Relaxed point defects in Bi3B5O12 (Pnma)

Each is one defect in a periodic cell, named by the atoms that it adds and removes. Nearby atoms may have rearranged, and its site needn't be the most stable one. Unless it was free, the lattice is the bulk crystal's, which may come from another functional.

Si in place of one B atom (B39Bi24O96Si, charge +1), loosely relaxed in r2SCAN+rVV10:
160
Lattice="6.5236 -7.7144 0 -6.5236 -7.7144 0 0 0 -18.4452" pbc="T T T"
O 2.159 -12.155 -18.409
O -2.069 -8.457 -18.439
O -4.366 -7.132 -18.407
O 2.081 -7.018 -18.427
O 2.08 -4.554 -18.426
O -2.067 -3.119 -18.441
B -1.314 -9.714 -18.221
B -1.315 -1.86 -18.222
B -1.284 -13.5 -18.107
B -1.117 -5.787 -18.095
O 0.01 -13.5 -17.657
O 0.163 -5.786 -17.688
O 1.486 -9.631 -17.45
O 1.486 -1.941 -17.449
O -2.082 -5.787 -17.089
O 4.313 -5.785 -17.107
O -0.875 -9.73 -16.838
O -0.876 -1.845 -16.839
Bi -3.273 -7.641 -16.581
Bi 3.09 -7.618 -16.629
Bi 3.091 -3.954 -16.625
Bi -3.271 -3.931 -16.584
B 0.446 -9.671 -16.383
B 0.445 -1.902 -16.383
O -4.358 -5.785 -15.851
O 2.166 -5.786 -15.682
O 0.819 -10.87 -15.532
O -5.709 -8.417 -15.532
O 0.716 -8.448 -15.531
O 0.716 -3.125 -15.531
Bi 0.195 -5.786 -14.963
Bi 0.238 -13.5 -14.944
O -2.283 -12.005 -14.164
B 0.895 -10.848 -14.155
O 4.023 -9.656 -14.202
O -2.499 -9.632 -14.202
B 0.827 -8.462 -14.157
B -5.632 -8.439 -14.155
O -2.344 -7.262 -14.162
O 4.239 -7.283 -14.164
O -2.342 -4.312 -14.162
B 0.826 -3.111 -14.157
O 1.041 -12.022 -13.499
B -2.417 -10.832 -13.507
O 0.799 -9.658 -13.458
B 4.107 -8.456 -13.507
B -2.442 -8.438 -13.5
O -5.486 -7.263 -13.5
O 0.946 -7.287 -13.5
O 0.946 -4.285 -13.501
B -2.443 -3.136 -13.5
O 0.796 -1.914 -13.458
Bi -3.033 -5.787 -12.565
Bi 3.516 -5.784 -12.646
O -2.499 -10.848 -12.131
O -2.512 -8.42 -12.125
O 4.027 -8.44 -12.131
O -2.514 -3.154 -12.125
O -1.016 -13.501 -11.985
O -1.032 -5.787 -11.96
B -2.82 -9.642 -11.274
B 3.704 -9.645 -11.274
Bi -0.079 -15.327 -11.015
Bi -0.082 -11.675 -11.014
Bi -0.077 -7.608 -11.009
Bi -0.075 -3.962 -11.012
O -4.141 -9.648 -10.815
O 2.383 -9.637 -10.815
O 1.214 -13.501 -10.578
O 1.213 -5.786 -10.587
O -1.778 -9.64 -10.211
O 4.746 -9.648 -10.211
O -3.066 -5.784 -9.961
O 3.46 -5.785 -9.98
B -4.361 -5.785 -9.562
B 2.169 -5.786 -9.576
B -4.581 -9.643 -9.435
B 1.943 -9.643 -9.435
O -1.126 -12.274 -9.244
O 1.15 -10.87 -9.219
O -5.371 -8.414 -9.217
O 1.156 -8.414 -9.21
O -1.127 -7.014 -9.229
O 5.393 -7.015 -9.245
O -1.124 -4.56 -9.229
O 1.153 -3.155 -9.21
B -1.913 -5.786 -9.004
B 4.605 -5.786 -9.022
B -2.141 -9.64 -8.877
B 4.383 -9.647 -8.877
O -3.434 -9.639 -8.478
O 3.09 -9.649 -8.478
O -4.72 -5.785 -8.229
O 1.805 -5.786 -8.242
O -1.188 -9.643 -7.865
O -1.187 -1.928 -7.865
O -2.356 -5.785 -7.625
O 4.167 -5.786 -7.643
Bi 0.106 -11.464 -7.441
Bi -6.417 -7.82 -7.44
Bi 0.109 -7.828 -7.434
Bi 0.11 -3.745 -7.431
B -3.677 -5.785 -7.163
B 2.848 -5.786 -7.178
O 1.049 -9.649 -6.487
O 1.048 -1.92 -6.487
O 2.532 -12.287 -6.31
O -3.99 -6.998 -6.31
O 2.534 -7 -6.324
O 2.534 -4.572 -6.324
Bi -3.485 -9.648 -5.83
Bi 3.039 -9.643 -5.831
O -0.851 -13.5 -5.019
O -0.965 -11.123 -4.973
O 5.558 -8.163 -4.974
O -0.752 -5.786 -4.965
B 2.444 -12.303 -4.934
O -0.937 -8.16 -4.926
B -4.078 -6.982 -4.934
B 2.419 -6.983 -4.95
B 2.419 -4.588 -4.949
O -0.937 -3.413 -4.925
B -0.914 -12.305 -4.328
O 2.328 -11.125 -4.278
O -4.192 -8.159 -4.28
O 2.297 -8.16 -4.298
B -0.821 -6.984 -4.274
B 5.608 -6.982 -4.328
O 2.458 -5.786 -4.251
B -0.822 -4.589 -4.273
O 2.296 -3.411 -4.297
O -4.023 -5.785 -4.235
Bi -0.181 -9.673 -3.473
Bi -0.181 -1.896 -3.473
O -0.886 -12.295 -2.946
O -0.757 -7.002 -2.893
O 5.635 -6.991 -2.946
O -0.761 -4.571 -2.893
O -2.172 -9.685 -2.737
O 4.351 -9.603 -2.738
B -0.586 -13.501 -2.132
B -0.443 -5.787 -2.044
Bi -3.223 -11.484 -1.783
Bi -3.04 -7.911 -1.835
Bi 3.304 -7.806 -1.778
Bi -3.04 -3.66 -1.834
O 0.768 -13.502 -1.707
O 0.876 -5.785 -1.586
O -4.449 -9.642 -1.355
O 2.075 -9.646 -1.357
O -1.578 -13.5 -1.01
O -1.483 -5.788 -0.98
O -0.167 -9.748 -0.733
O -0.168 -1.827 -0.733
B 1.124 -9.676 -0.34
B 1.123 -1.897 -0.34
Si 1.313 -13.501 -0.192
B 1.304 -5.786 -0.199
O -2.145 -10.912 0.001
O 4.377 -8.377 0

Si in place of one B atom (B39Bi24O96Si, atomic moments summing to 0.7 μB), loosely relaxed in HSE06:
160
Lattice="6.5236 -7.7144 0 -6.5236 -7.7144 0 0 0 -18.4452" pbc="T T T"
O -4.412 -7.148 -18.4
O 2.342 -12.186 -18.341
B -1.352 -9.733 -18.258
B -1.296 -1.83 -18.248
B -1.235 -13.46 -18.101
B -1.06 -5.997 -18.124
O 0.218 -5.828 -17.736
O 0.051 -13.367 -17.642
O 1.463 -1.976 -17.46
O 1.382 -9.556 -17.44
O -1.952 -6.159 -17.116
O 4.351 -5.805 -17.114
O -0.961 -9.67 -16.875
O -0.883 -1.838 -16.86
Bi 3.088 -7.648 -16.675
Bi 3.107 -4.006 -16.652
Bi -3.274 -7.71 -16.594
Bi -2.944 -3.886 -16.469
B 0.352 -9.638 -16.379
B 0.437 -1.907 -16.389
O -4.231 -5.785 -15.842
O 2.16 -5.804 -15.73
O 0.615 -10.832 -15.518
O -5.743 -8.427 -15.548
O 0.618 -8.417 -15.526
O 0.701 -3.117 -15.547
Bi 0.382 -13.448 -15.012
Bi 0.187 -5.778 -15.043
B 0.87 -10.804 -14.181
O -2.48 -9.644 -14.168
B -5.649 -8.438 -14.18
B 0.807 -8.429 -14.167
B 0.798 -3.108 -14.176
O -2.341 -12.009 -14.131
O 4.133 -9.676 -14.116
O -2.32 -7.282 -14.121
O 4.21 -7.304 -14.134
O -2.317 -4.317 -14.018
O 1.068 -11.977 -13.529
B -2.438 -10.838 -13.475
O 0.874 -9.619 -13.472
B -2.427 -8.456 -13.471
B 4.131 -8.464 -13.46
O -5.486 -7.269 -13.527
O 0.916 -7.252 -13.52
O 0.891 -4.283 -13.531
O 0.793 -1.913 -13.481
B -2.408 -3.132 -13.387
Bi 3.509 -5.805 -12.66
Bi -3.037 -5.826 -12.574
O -2.503 -10.848 -12.104
O -2.504 -8.437 -12.102
O 4.037 -8.424 -12.089
O -2.503 -3.125 -12.027
O -1.033 -13.494 -11.949
O -1.053 -5.8 -11.892
B -2.82 -9.646 -11.26
B 3.713 -9.611 -11.225
Bi -0.079 -15.296 -11
Bi -0.082 -11.692 -11.008
Bi -0.064 -7.584 -10.989
Bi -0.084 -3.99 -10.998
O -4.142 -9.643 -10.803
O 2.388 -9.594 -10.78
O 1.217 -13.489 -10.561
O 1.221 -5.784 -10.571
O -1.789 -9.642 -10.197
O 4.74 -9.598 -10.163
O 3.462 -5.786 -9.96
O -3.069 -5.788 -9.942
B 2.176 -5.78 -9.563
B -4.358 -5.776 -9.548
B -4.585 -9.638 -9.434
B 1.94 -9.626 -9.417
O -1.13 -12.267 -9.243
O 1.135 -10.846 -9.213
O -5.378 -8.414 -9.208
O 1.144 -8.409 -9.183
O -1.125 -7.001 -9.223
O 5.409 -6.988 -9.234
O -1.129 -4.562 -9.224
O 1.131 -3.135 -9.206
B -1.924 -5.783 -8.995
B 4.6 -5.776 -9.011
B -2.159 -9.64 -8.875
B 4.364 -9.625 -8.846
O -3.446 -9.641 -8.48
O 3.074 -9.646 -8.455
O -4.719 -5.769 -8.223
O 1.811 -5.771 -8.239
O -1.207 -9.637 -7.865
O -1.211 -1.916 -7.835
O -2.363 -5.783 -7.624
O 4.165 -5.774 -7.639
Bi 0.092 -11.441 -7.449
Bi -6.423 -7.827 -7.445
Bi 0.088 -7.83 -7.433
Bi 0.097 -3.727 -7.448
B -3.683 -5.777 -7.161
B 2.844 -5.776 -7.178
O 1.04 -9.645 -6.501
O 1.048 -1.921 -6.509
O 2.533 -12.288 -6.314
O -3.998 -6.986 -6.323
O 2.532 -6.983 -6.336
O 2.532 -4.571 -6.333
Bi -3.502 -9.647 -5.804
Bi 2.998 -9.646 -5.794
O -0.83 -13.496 -4.986
O -0.981 -11.129 -4.952
B -4.103 -6.975 -4.956
B 2.412 -6.972 -4.97
O -0.788 -5.794 -4.963
B 2.411 -4.589 -4.967
B 2.415 -12.306 -4.947
O -0.966 -8.166 -4.943
O 5.587 -8.146 -4.923
O -0.95 -3.43 -4.892
B -0.9 -12.302 -4.303
O 2.283 -11.131 -4.302
O -4.22 -8.153 -4.311
O 2.274 -8.145 -4.323
B -0.827 -6.997 -4.29
B 5.675 -6.967 -4.283
O -4.076 -5.787 -4.256
O 2.447 -5.781 -4.272
B -0.839 -4.609 -4.252
O 2.276 -3.416 -4.321
Bi -0.248 -9.661 -3.459
Bi -0.232 -1.912 -3.442
O -0.86 -12.283 -2.928
O -0.711 -7.037 -2.924
O 5.768 -6.968 -2.914
O -0.77 -4.618 -2.882
O -2.217 -9.676 -2.757
O 4.326 -9.597 -2.734
B -0.516 -13.467 -2.102
B -0.426 -5.833 -2.062
Bi -3.223 -11.484 -1.779
Bi -3.094 -7.921 -1.83
Bi 3.309 -7.811 -1.77
Bi -3.074 -3.654 -1.761
O 0.829 -13.378 -1.664
O 0.901 -5.801 -1.618
O -4.465 -9.668 -1.36
O 2.055 -9.623 -1.319
O -1.513 -13.514 -1.001
O -1.443 -5.909 -1.001
O -0.199 -9.744 -0.757
O -0.157 -1.74 -0.744
B 1.076 -9.64 -0.321
B 1.118 -1.884 -0.34
B 1.327 -5.794 -0.238
Si 1.383 -13.438 -0.146
O -2.164 -8.543 -0.061
O -2.124 -10.969 -0.022
O 4.366 -8.373 -0.003
O 2.13 -7.01 -0.018
O 2.105 -4.571 -0.01
O -2.008 -3.08 -0.049

F in place of one O atom (B40Bi24FO95, charge +1), loosely relaxed in r2SCAN+rVV10:
160
Lattice="6.5238 -7.7138 0 -6.5238 -7.7138 0 0 0 -18.4456" pbc="T T T"
O 2.111 -12.27 -18.438
O -4.41 -7.008 -18.439
O 2.095 -7.008 -18.434
O 2.095 -4.555 -18.433
B -1.333 -9.658 -18.232
B -1.332 -1.908 -18.232
B -1.106 -13.497 -18.073
B -1.149 -5.783 -18.087
O 0.182 -13.497 -17.681
O 0.144 -5.782 -17.688
O 1.467 -9.663 -17.456
O 1.465 -1.9 -17.457
O -2.115 -5.783 -17.073
O 4.461 -5.783 -17.055
O -0.903 -9.627 -16.852
O -0.904 -1.942 -16.852
Bi 3.194 -11.594 -16.747
Bi -3.331 -7.687 -16.746
Bi 3.147 -7.59 -16.66
Bi 3.148 -3.974 -16.658
B 0.419 -9.647 -16.381
B 0.418 -1.918 -16.381
F -4.448 -5.783 -15.671
O 2.202 -5.783 -15.721
O 0.718 -10.858 -15.537
O -5.81 -8.422 -15.536
O 0.738 -8.431 -15.54
O 0.739 -3.134 -15.54
Bi 0.226 -5.783 -15
Bi -0.029 -13.496 -14.776
O -2.227 -12.034 -14.163
B 0.866 -10.836 -14.174
O -2.443 -9.653 -14.211
O 4.083 -9.627 -14.21
B -5.66 -8.444 -14.174
B 0.876 -8.442 -14.167
O -2.353 -7.268 -14.173
O 4.296 -7.245 -14.162
O -2.348 -4.298 -14.172
B 0.877 -3.123 -14.167
O 0.974 -12.011 -13.501
B -2.383 -10.849 -13.517
O 0.866 -9.642 -13.474
B -2.431 -8.447 -13.519
B 4.142 -8.43 -13.516
O -5.551 -7.269 -13.501
O 1.001 -7.266 -13.515
O 1.002 -4.299 -13.515
B -2.429 -3.119 -13.518
O 0.865 -1.923 -13.474
Bi -3.029 -5.781 -12.623
Bi 3.486 -5.779 -12.59
O -0.986 -13.496 -12.07
O -2.516 -10.873 -12.144
O -2.508 -8.442 -12.142
O 4.009 -8.408 -12.144
O -2.509 -3.124 -12.141
O -1.025 -5.783 -11.978
B -2.822 -9.65 -11.288
B 3.702 -9.63 -11.287
Bi -0.051 -15.34 -11.005
Bi -0.052 -11.65 -11.006
Bi -0.08 -7.612 -11.021
Bi -0.079 -3.954 -11.021
O -4.141 -9.647 -10.823
O 2.383 -9.631 -10.822
O 1.213 -13.495 -10.592
O 1.22 -5.782 -10.605
O -1.778 -9.653 -10.224
O 4.747 -9.628 -10.223
O -3.067 -5.78 -9.974
O 3.466 -5.78 -10
B -4.359 -5.781 -9.575
B 2.17 -5.782 -9.589
B -4.575 -9.649 -9.441
B 1.95 -9.631 -9.44
O -1.122 -12.273 -9.256
O 5.399 -7.008 -9.257
O 1.157 -10.862 -9.219
O -5.364 -8.415 -9.218
O 1.155 -8.408 -9.22
O -1.13 -7.009 -9.241
O -1.125 -4.556 -9.24
O 1.15 -3.156 -9.221
B -1.92 -5.781 -9.016
B 4.615 -5.783 -9.03
B -2.138 -9.647 -8.887
B 4.387 -9.633 -8.887
O -3.429 -9.648 -8.487
O 3.095 -9.633 -8.486
O 1.815 -5.781 -8.257
O -4.723 -5.782 -8.244
O -1.186 -9.64 -7.874
O -1.185 -1.925 -7.873
O 4.174 -5.782 -7.653
O -2.362 -5.782 -7.636
Bi 0.108 -11.454 -7.432
Bi -6.417 -7.826 -7.433
Bi 0.106 -7.821 -7.439
Bi 0.107 -3.74 -7.437
B -3.684 -5.782 -7.177
B 2.853 -5.782 -7.187
O 1.061 -9.64 -6.5
O 1.058 -1.921 -6.5
O 2.522 -12.282 -6.324
O -4.003 -6.994 -6.323
O 2.54 -6.993 -6.332
O 2.54 -4.57 -6.332
Bi -3.474 -9.643 -5.818
Bi 3.052 -9.634 -5.82
O -0.766 -13.497 -4.963
B 2.44 -6.979 -4.955
O -0.763 -5.781 -4.969
B 2.44 -4.584 -4.955
B 2.441 -12.298 -4.948
O -0.951 -11.125 -4.927
O -0.955 -8.154 -4.933
O 5.573 -8.155 -4.927
B -4.082 -6.98 -4.947
O -0.956 -3.409 -4.932
B -0.838 -12.3 -4.269
O 2.318 -11.123 -4.291
O -4.202 -8.154 -4.289
O 2.313 -8.154 -4.3
B -0.842 -6.979 -4.277
B 5.687 -6.98 -4.268
O -4.014 -5.781 -4.252
O 2.493 -5.782 -4.26
B -0.843 -4.585 -4.277
O 2.314 -3.409 -4.3
Bi -0.235 -9.637 -3.423
Bi -0.223 -1.929 -3.425
O -0.772 -12.285 -2.89
O -0.786 -6.994 -2.897
O 5.755 -6.996 -2.889
O -0.791 -4.571 -2.896
O -2.218 -9.637 -2.717
O 4.306 -9.641 -2.719
B -0.452 -13.497 -2.035
B -0.47 -5.782 -2.041
Bi -3.171 -11.459 -1.791
Bi 3.328 -11.455 -1.841
Bi -3.193 -7.83 -1.84
Bi 3.351 -7.813 -1.788
O 0.874 -13.495 -1.584
O 0.851 -5.78 -1.583
O -4.474 -9.638 -1.363
O 2.05 -9.64 -1.363
O -1.484 -13.498 -0.962
O -1.512 -5.784 -0.974
O -0.193 -9.625 -0.737
O -0.194 -1.938 -0.739
B 1.101 -9.641 -0.347
B 1.101 -1.923 -0.348
B 1.307 -13.496 -0.198
B 1.295 -5.781 -0.206
O -2.122 -10.879 -0.007
O -2.156 -8.432 -0.007
O 4.4 -8.402 -0.006
O -2.154 -3.134 -0.011

F in place of one O atom (B40Bi24FO95, atomic moments summing to 0.8 μB), loosely relaxed in r2SCAN+rVV10:
160
Lattice="6.5238 -7.7138 0 -6.5238 -7.7138 0 0 0 -18.4456" pbc="T T T"
O -2.154 -8.431 -18.43
O 4.403 -8.403 -18.441
O 2.107 -7.007 -18.415
O 2.105 -4.555 -18.414
O -2.153 -3.136 -18.434
B -1.333 -9.653 -18.212
B -1.333 -1.913 -18.212
B -1.106 -13.496 -18.08
B -1.147 -5.782 -18.095
O 0.18 -13.496 -17.717
O 0.149 -5.782 -17.7
O 1.477 -9.661 -17.46
O 1.478 -1.899 -17.461
O -2.115 -5.783 -17.094
O 4.462 -5.782 -17.058
O -0.886 -9.657 -16.837
O -0.885 -1.911 -16.837
Bi 3.121 -11.633 -16.692
Bi -3.402 -7.644 -16.688
Bi 3.166 -7.593 -16.615
Bi 3.167 -3.969 -16.617
B 0.443 -9.652 -16.378
B 0.444 -1.911 -16.378
F -4.415 -5.781 -15.738
O 2.198 -5.782 -15.684
O 0.748 -8.419 -15.555
O 0.753 -3.143 -15.555
O 0.788 -10.839 -15.524
O -5.738 -8.437 -15.526
Bi 0.164 -5.78 -15.075
Bi -0.336 -13.496 -14.461
O 4.415 -7.351 -14.25
O -2.125 -11.93 -14.24
B 0.845 -10.814 -14.156
O 3.903 -9.671 -14.214
O -2.622 -9.605 -14.213
B -5.682 -8.461 -14.158
B 0.776 -8.423 -14.175
O -2.41 -7.235 -14.187
O -2.407 -4.326 -14.187
B 0.78 -3.139 -14.176
B -2.327 -10.795 -13.538
O 0.71 -9.611 -13.468
B 4.2 -8.479 -13.542
B -2.506 -8.407 -13.526
O 0.83 -7.241 -13.529
O 0.836 -4.321 -13.53
B -2.505 -3.153 -13.527
O 0.71 -1.95 -13.47
O 0.98 -11.959 -13.442
O -5.547 -7.315 -13.444
Bi -3.065 -5.782 -12.608
Bi 3.219 -5.77 -12.359
O -1.034 -13.491 -12.172
O -2.258 -10.749 -12.161
O 4.259 -8.52 -12.164
O -2.508 -8.37 -12.14
O -2.508 -3.19 -12.141
O -1.072 -5.783 -11.93
B 3.784 -9.658 -11.305
B -2.739 -9.614 -11.302
Bi -0.063 -15.346 -11.07
Bi -0.06 -11.644 -11.067
Bi -0.115 -7.611 -11.037
Bi -0.112 -3.949 -11.043
O -4.065 -9.721 -10.851
O 2.458 -9.554 -10.852
O 1.219 -13.496 -10.612
O 1.225 -5.783 -10.591
O 4.802 -9.709 -10.214
O -1.722 -9.563 -10.212
O -3.063 -5.78 -9.966
O 3.457 -5.784 -9.988
B -4.363 -5.781 -9.59
B 2.158 -5.784 -9.563
B -4.534 -9.683 -9.475
B 1.991 -9.592 -9.475
O -1.114 -12.267 -9.295
O 1.199 -10.832 -9.263
O -5.328 -8.445 -9.262
O 5.409 -7.008 -9.293
O 1.182 -8.381 -9.238
O -1.118 -7.003 -9.227
O -1.117 -4.561 -9.228
O 1.181 -3.18 -9.237
B -1.916 -5.782 -9.005
B 4.652 -5.78 -9.039
B 4.42 -9.662 -8.887
B -2.104 -9.612 -8.885
O -3.398 -9.668 -8.504
O 3.127 -9.608 -8.505
O -4.734 -5.782 -8.256
O 1.829 -5.782 -8.234
O -1.156 -9.616 -7.869
O -1.155 -1.946 -7.872
O 4.201 -5.779 -7.669
O -2.37 -5.78 -7.63
Bi 0.147 -11.438 -7.475
Bi -6.375 -7.838 -7.475
Bi 0.139 -7.814 -7.449
Bi 0.138 -3.749 -7.444
B -3.694 -5.781 -7.183
B 2.892 -5.781 -7.176
O 1.099 -9.637 -6.527
O 1.101 -1.925 -6.525
O 2.507 -12.282 -6.334
O -4.016 -6.993 -6.334
O 2.591 -6.993 -6.328
O 2.585 -4.57 -6.328
Bi -3.443 -9.647 -5.809
Bi 3.079 -9.633 -5.808
O -0.77 -13.496 -4.982
B 2.434 -12.297 -4.956
B -4.088 -6.977 -4.956
B 2.457 -6.977 -4.954
O -0.759 -5.783 -4.976
B 2.454 -4.586 -4.954
O -0.934 -11.123 -4.942
O -0.939 -8.155 -4.934
O 5.589 -8.156 -4.942
O -0.941 -3.41 -4.933
B -0.838 -12.3 -4.286
O 2.326 -11.122 -4.3
O -4.195 -8.153 -4.301
O 2.325 -8.153 -4.308
B -0.825 -6.979 -4.279
B 5.687 -6.979 -4.286
O -4.023 -5.78 -4.26
O 2.484 -5.781 -4.255
B -0.827 -4.586 -4.279
O 2.321 -3.41 -4.306
Bi -0.217 -9.64 -3.414
Bi -0.222 -1.924 -3.416
O -0.784 -12.283 -2.906
O -0.756 -6.995 -2.901
O 5.744 -6.995 -2.906
O -0.759 -4.57 -2.901
O -2.212 -9.645 -2.72
O 4.312 -9.63 -2.717
B -0.461 -13.496 -2.051
B -0.444 -5.782 -2.047
Bi -3.176 -11.473 -1.763
Bi 3.345 -11.451 -1.805
Bi -3.175 -7.826 -1.805
Bi 3.344 -7.802 -1.763
O 0.866 -13.494 -1.609
O 0.874 -5.781 -1.581
O -4.473 -9.636 -1.363
O 2.051 -9.64 -1.362
O -1.497 -13.497 -0.976
O -1.496 -5.784 -0.988
O -0.193 -9.619 -0.73
O -0.194 -1.943 -0.73
B 1.103 -9.639 -0.345
B 1.103 -1.923 -0.345
B 1.295 -13.494 -0.221
B 1.316 -5.781 -0.2
O 2.106 -12.268 -0.009
O -2.121 -10.877 0.002
O -4.417 -7.007 -0.011

F in place of one O atom (B40Bi24FO95, charge -1), loosely relaxed in r2SCAN+rVV10:
160
Lattice="6.5238 -7.7138 0 -6.5238 -7.7138 0 0 0 -18.4456" pbc="T T T"
O 2.128 -7.038 -18.443
B -1.316 -9.664 -18.289
B -1.311 -1.948 -18.276
B -1.084 -13.517 -18.16
B -1.099 -5.796 -18.121
O 0.207 -13.512 -17.764
O 0.193 -5.792 -17.719
O 1.479 -9.668 -17.5
O 1.496 -1.941 -17.502
O -2.048 -5.796 -17.106
O 4.488 -5.804 -17.137
O -0.883 -9.664 -16.901
O -0.867 -1.957 -16.894
Bi -3.353 -7.611 -16.714
Bi 3.197 -7.614 -16.677
Bi -3.354 -3.98 -16.716
Bi 3.193 -3.981 -16.713
B 0.437 -9.662 -16.433
B 0.454 -1.943 -16.431
O -4.301 -5.795 -15.777
O 2.239 -5.799 -15.755
O 0.75 -10.87 -15.571
O -5.762 -8.442 -15.578
O 0.752 -8.447 -15.581
O 0.777 -3.151 -15.575
Bi 0.256 -5.789 -15.05
Bi 0.249 -13.505 -15.044
B 0.868 -10.853 -14.193
O -2.425 -9.64 -14.185
O 4.1 -9.634 -14.188
B 0.865 -8.461 -14.205
B -5.653 -8.45 -14.199
B 0.882 -3.13 -14.198
O -2.243 -12.011 -14.122
O -2.304 -7.263 -14.146
O 4.289 -7.262 -14.135
O -2.309 -4.297 -14.143
O -5.532 -7.273 -13.551
O 0.987 -7.283 -13.555
O 0.999 -12.028 -13.544
B -2.393 -10.834 -13.478
O 0.838 -9.653 -13.501
B -2.405 -8.44 -13.494
B 4.146 -8.438 -13.486
O 0.996 -4.306 -13.544
B -2.408 -3.119 -13.492
O 0.845 -1.934 -13.501
Bi -3.026 -5.783 -12.614
Bi 3.579 -5.781 -12.589
O -2.54 -10.844 -12.106
O -2.499 -8.42 -12.115
O 4.016 -8.421 -12.114
O -2.503 -3.132 -12.114
O -1.025 -5.78 -11.963
O -0.966 -13.49 -11.876
B -2.826 -9.625 -11.257
B 3.707 -9.631 -11.263
Bi -0.055 -7.599 -11.031
Bi -0.061 -3.955 -11.033
Bi -0.009 -15.274 -10.878
Bi -0.024 -11.688 -10.875
O -4.147 -9.583 -10.779
O 2.385 -9.644 -10.792
O 1.226 -5.775 -10.605
O 1.184 -13.475 -10.207
O -1.777 -9.637 -10.196
O 4.754 -9.629 -10.199
O -3.061 -5.776 -9.944
O 3.455 -5.789 -9.945
B 2.158 -5.777 -9.569
B -4.58 -9.639 -9.393
B 1.945 -9.612 -9.407
O -1.098 -7.007 -9.276
B -4.255 -5.753 -9.283
O -1.1 -4.551 -9.27
O -1.169 -12.243 -9.17
O 1.143 -8.392 -9.211
O 5.373 -7.012 -9.159
O 1.132 -3.138 -9.217
O 1.169 -10.836 -9.124
O -5.349 -8.404 -9.101
B -1.875 -5.782 -9.046
B 4.587 -5.773 -8.96
B -2.136 -9.659 -8.861
B 4.389 -9.608 -8.867
O -3.427 -9.701 -8.459
O 3.097 -9.565 -8.469
O 1.768 -5.763 -8.245
O -1.191 -1.936 -7.851
O -1.19 -9.617 -7.848
O -2.321 -5.791 -7.667
O 4.112 -5.773 -7.597
B -3.739 -5.744 -7.476
Bi 0.067 -7.794 -7.432
Bi 0.079 -3.76 -7.431
Bi 0.12 -11.414 -7.3
Bi 0.116 -0.144 -7.305
B 2.792 -5.771 -7.15
O 2.444 -12.237 -6.592
O -4.165 -6.946 -6.592
O 1.035 -1.957 -6.453
O 1.028 -9.6 -6.431
O 2.445 -6.981 -6.311
O 2.456 -4.559 -6.302
Bi -3.446 -9.732 -5.822
Bi 3.085 -9.549 -5.844
B 2.568 -12.298 -5.198
B -3.975 -6.938 -5.209
F 0.416 -12.92 -4.977
O -1.184 -11.182 -5.017
O -0.975 -8.172 -4.963
O -0.738 -5.806 -4.99
O 5.382 -8.18 -4.95
B 2.268 -6.958 -4.936
B 2.259 -4.592 -4.931
O -0.922 -3.432 -4.947
O 4.769 -5.858 -4.761
O -3.609 -5.771 -4.568
O 2.496 -11.156 -4.466
O -4.121 -8.081 -4.495
B -0.906 -12.45 -4.416
O 2.282 -8.141 -4.281
B -0.839 -7.002 -4.294
B 5.319 -7.002 -4.257
O 2.055 -5.776 -4.263
B -0.814 -4.611 -4.293
O 2.235 -3.408 -4.273
Bi -0.251 -9.796 -3.569
Bi -0.21 -1.878 -3.477
O -0.749 -12.29 -2.97
O 5.832 -7.027 -2.964
O -0.77 -7.018 -2.918
O -0.743 -4.592 -2.914
O -2.212 -9.676 -2.79
O 4.337 -9.638 -2.742
B -0.41 -13.487 -2.137
B -0.432 -5.814 -2.076
Bi -3.121 -11.499 -1.87
Bi -3.136 -7.851 -1.87
Bi -3.13 -3.758 -1.873
Bi 3.344 -7.843 -1.802
O 0.915 -13.495 -1.659
O 0.889 -5.831 -1.604
O -4.441 -9.664 -1.409
O 2.077 -9.662 -1.399
O -1.453 -13.513 -1.042
O -1.47 -5.803 -1.003
O -0.172 -9.678 -0.792
O -0.163 -1.93 -0.784
B 1.116 -9.672 -0.393
B 1.134 -1.941 -0.396
B 1.35 -13.506 -0.28
B 1.337 -5.805 -0.233
O -2.115 -10.889 -0.066
O -2.107 -8.434 -0.068
O -4.38 -7.022 -0.055
O -2.1 -3.175 -0.064
O 2.147 -12.282 -0.048
O 4.41 -8.435 -0.033
O 2.138 -4.582 -0.029
